Relaxed point defects in InAlP2 (P-4m2)

Each is one defect in a periodic cell, named by the atoms that it adds and removes. Nearby atoms may have rearranged, and its site needn't be the most stable one. Unless it was free, the lattice is the bulk crystal's, which may come from another functional.

Cd in place of one In atom (Al12CdIn11P24, charge -1), relaxed in r2SCAN:
48
Lattice="-4.0164 -8.0328 -5.6932 4.0164 -8.0328 5.6932 -8.0328 4.0164 5.6932" pbc="T T T"
Al -6 -6.012 -2.854
Al -2.03 -10.056 -2.847
Al -2.027 -6.008 -2.848
P -1.998 -12.065 -1.554
P -6.027 -8.031 -1.558
P -2.004 -8.031 -1.561
P -6.025 -4.008 -1.548
P -2.001 -4.003 -1.548
In 0.002 -12.082 0.017
In -8.032 -8.029 -0.003
In -4.013 -8.03 -0.013
In -0.004 -8.031 -0.001
Cd -12.044 -4.017 -0.003
In -8.06 -4.013 -0.025
In -4.011 -4.004 -0.002
In 0.004 -3.983 0.018
P -4.01 -10.038 1.536
P -0.002 -10.044 1.537
P -8.044 -6.017 1.55
P -4.02 -6.022 1.547
P -0.009 -6.018 1.539
P 0.004 -14.055 1.57
P -8.041 -2.012 1.55
P -4.012 -1.997 1.555
P 0.001 -2.01 1.573
Al -6.017 -10.064 2.84
Al -2.004 -10.041 2.839
Al 1.998 -10.023 2.85
Al -6.034 -6.03 2.84
Al -2.009 -6.03 2.844
Al 1.993 -6.048 2.848
Al -6.028 -2.004 2.839
Al -1.987 -2.018 2.843
P -6.022 -12.052 4.111
P -6.029 -8.042 4.128
P -2.013 -8.036 4.138
P 2.011 -8.035 4.117
P -6.026 -4.018 4.134
P -2.011 -4.026 4.145
P -6.025 0.003 4.133
In -4.022 -8.036 5.69
In 0.031 -8.034 5.663
In -4.017 -4.022 5.698
In 0.011 -4.028 5.69
P -4.018 -6.03 7.244
P 0.015 -6.037 7.236
P -4.023 -2.007 7.24
Al -1.992 -6.009 8.534

Cd in place of one In atom (Al12CdIn11P24, charge +1, atomic moments summing to 1.1 μB), relaxed in r2SCAN:
48
Lattice="-4.0164 -8.0328 -5.6932 4.0164 -8.0328 5.6932 -8.0328 4.0164 5.6932" pbc="T T T"
Al -1.994 -10.035 -2.822
Al -6.054 -6.026 -2.819
Al -2.003 -6.026 -2.823
P -2.002 -12.063 -1.553
P -6.034 -8.031 -1.541
P -2.011 -8.03 -1.535
P -6.058 -4.01 -1.542
P -2.037 -4.008 -1.542
In -4.008 -12.051 -0.002
In -4.023 -8.03 0.004
In -8.08 -4.017 0.024
In -4.041 -4.015 0.022
P 0.001 -10.06 1.548
P -3.998 -10.042 1.538
P 0.01 -6.008 1.544
P -8.05 -2.003 1.55
P -0.012 -14.055 1.611
P -8.042 -6.028 1.558
P -4.015 -6.027 1.556
P -4.025 -2.003 1.555
P -0.007 -2.009 1.612
Al -6.011 -10.039 2.815
Al -2.007 -10.049 2.846
Al -6.023 -6.021 2.844
Al -1.998 -6.013 2.841
Al -6.039 -2.011 2.842
Al -2.031 -2.006 2.874
P -6.034 -12.056 4.076
P -6.004 -8.042 4.122
P -1.979 -8.031 4.119
P 2.009 -8.038 4.076
P -6.021 -4.017 4.132
P -2 -4.022 4.144
P -6.028 0.003 4.124
Cd -8.026 -12.047 5.684
In -8.012 -8.071 5.664
In -3.992 -8.04 5.681
In 0.04 -8.039 5.698
In -8.024 -4.019 5.673
In -4.015 -4.016 5.684
In -8.034 0.04 5.664
In -4.029 0.012 5.689
P -4.015 -6.032 7.217
P 0.008 -6.028 7.23
P -4.002 -2 7.219
Al -6.01 -6.047 8.512
Al -2.013 -6.036 8.505
Al -5.995 -1.996 8.509

Cd in place of one In atom (Al12CdIn11P24, atomic moments summing to 0.5 μB), relaxed in r2SCAN:
48
Lattice="-4.0164 -8.0328 -5.6932 4.0164 -8.0328 5.6932 -8.0328 4.0164 5.6932" pbc="T T T"
Al -6.04 -6.031 -2.831
P -2.011 -12.068 -1.562
P -6.02 -4.015 -1.553
P -2.017 -3.998 -1.554
P -6.034 -8.033 -1.536
P -2.003 -8.026 -1.542
In -8.042 -8.026 0.01
In -4.016 -8.03 0.002
In -8.05 -4.013 -0.021
In -4.021 -4.009 0.006
P -0.005 -10.062 1.538
P -4.009 -10.044 1.533
P -4.023 -6.021 1.549
P -0.006 -6.001 1.543
P -8.031 -2.01 1.548
P 0.002 -14.067 1.609
P -8.032 -6.014 1.552
P -4.021 -1.998 1.551
P -0.003 -2 1.617
Al -6.01 -10.064 2.835
Al -2.015 -10.05 2.839
Al -6.029 -6.027 2.847
Al -2.018 -6.028 2.842
Al -6.028 -2.004 2.843
Al -10.022 -6.019 2.863
Al -10.022 -2.003 2.859
Al -2.029 -2.007 2.869
P -6.012 -12.052 4.118
P -6.017 -8.046 4.126
P -2.011 -8.039 4.126
P 1.992 -8.038 4.112
P -6.018 -4.014 4.136
P -2.008 -4.028 4.142
P -6.018 0.012 4.129
In -8.027 -8.079 5.666
In -4.013 -8.036 5.688
In 0.013 -8.038 5.665
In -8.023 -4.016 5.682
In -4.015 -4.018 5.698
In 0.004 -4.026 5.692
In -8.029 0.049 5.664
P -4.012 -6.029 7.236
P 0.009 -6.039 7.227
P -4.012 -2.006 7.239
Al -6.025 -6.013 8.522
Al -1.994 -6.005 8.526
Al -6.022 -2.027 8.524
Cd -4.02 -4.015 11.336
